Relaxed surfaces of SnMgK2O4 (P2/c)

Miller indices refer to the conventional cell with roughly a = 6.5 Å, b = 6.4 Å, c = 5.5 Å, beta = 106.4°. A slab's termination, or an adsorbate's site, needn't be the most stable one. Unless it was free, the lattice is the bulk crystal's, which may come from another functional.

A (10-1) slab with H added as an adsorbate (1 H, 8 K, 4 Mg, 16 O and 4 Sn atoms), relaxed in RPBE with the first 16 atoms held:
33
Lattice="6.5583 0 0 0 7.287 0 0 0 23.3564" pbc="T T F"
K 0.813 1.416 6.12
K 4.047 1.267 6.444
O 5.822 3.787 6.507
O 2.415 3.628 6.651
O 2.402 6.431 6.842
Sn 0.872 5.017 6.938
Mg 4.067 4.984 6.977
O 5.825 6.556 7.046
O 0.797 5.129 9.037
O 4.155 5.144 9.04
K 5.734 2.851 9.131
K 2.483 2.802 9.197
Sn 5.696 6.593 9.203
Mg 2.507 6.567 9.253
O 4.128 0.689 9.36
O 0.792 0.681 9.479
O 5.776 6.602 11.396
O 2.421 6.6 11.457
Sn 0.876 0.708 11.645
Mg 4.045 0.69 11.605
K 0.835 4.441 11.743
K 4.07 4.475 11.667
O 2.405 2.177 11.781
O 5.796 2.152 11.908
O 0.848 0.781 13.83
Mg 2.565 2.244 13.813
O 4.056 0.739 13.863
Sn 5.601 2.115 14.036
O 4.164 3.628 14.209
O 1.123 3.731 14.463
K 5.736 5.918 14.503
K 2.544 6.077 14.621
H 0.967 3.509 15.398

A (10-1) slab with H added as an adsorbate (1 H, 8 K, 4 Mg, 16 O and 4 Sn atoms), relaxed in RPBE with the first 16 atoms held:
33
Lattice="6.5583 0 0 0 7.287 0 0 0 23.3564" pbc="T T F"
K 0.813 1.416 6.12
K 4.047 1.267 6.444
O 5.822 3.787 6.507
O 2.415 3.628 6.651
O 2.402 6.431 6.842
Sn 0.872 5.017 6.938
Mg 4.067 4.984 6.977
O 5.825 6.556 7.046
O 0.797 5.129 9.037
O 4.155 5.144 9.04
K 5.734 2.851 9.131
K 2.483 2.802 9.197
Sn 5.696 6.593 9.203
Mg 2.507 6.567 9.253
O 4.128 0.689 9.36
O 0.792 0.681 9.479
O 5.759 6.6 11.359
O 2.443 6.586 11.511
Sn 0.877 0.698 11.582
Mg 4.058 0.698 11.684
K 4.127 4.514 11.751
O 2.401 2.191 11.856
K 0.777 4.445 11.894
O 5.783 2.103 11.996
O 3.992 0.839 13.89
Mg 2.653 2.405 13.897
Sn 5.653 2.067 14.134
O 4.253 3.605 14.435
O 0.848 3.163 14.511
K 2.645 6.083 14.539
O 6.492 0.551 15.514
K 5.936 5.131 15.783
H 0.605 1.11 15.95

A (10-1) slab (8 K, 4 Mg, 16 O and 4 Sn atoms), relaxed in RPBE with the first 16 atoms held:
32
Lattice="6.5583 0 0 0 7.287 0 0 0 23.3564" pbc="T T F"
K 0.813 1.416 6.12
K 4.047 1.267 6.444
O 5.822 3.787 6.507
O 2.415 3.628 6.651
O 2.402 6.431 6.842
Sn 0.872 5.017 6.938
Mg 4.067 4.984 6.977
O 5.825 6.556 7.046
O 0.797 5.129 9.037
O 4.155 5.144 9.04
K 5.734 2.851 9.131
K 2.483 2.802 9.197
Sn 5.696 6.593 9.203
Mg 2.507 6.567 9.253
O 4.128 0.689 9.36
O 0.792 0.681 9.479
O 5.768 6.607 11.378
O 2.432 6.6 11.498
Mg 4.053 0.723 11.605
Sn 0.865 0.695 11.654
K 0.826 4.438 11.727
K 4.076 4.487 11.66
O 2.407 2.144 11.817
O 5.764 2.159 11.82
O 0.738 0.734 13.812
Mg 2.494 2.302 13.881
Sn 5.69 2.273 13.92
O 4.161 0.858 14.015
O 4.147 3.66 14.208
O 0.741 3.503 14.349
K 2.515 6.024 14.412
K 5.748 5.871 14.739
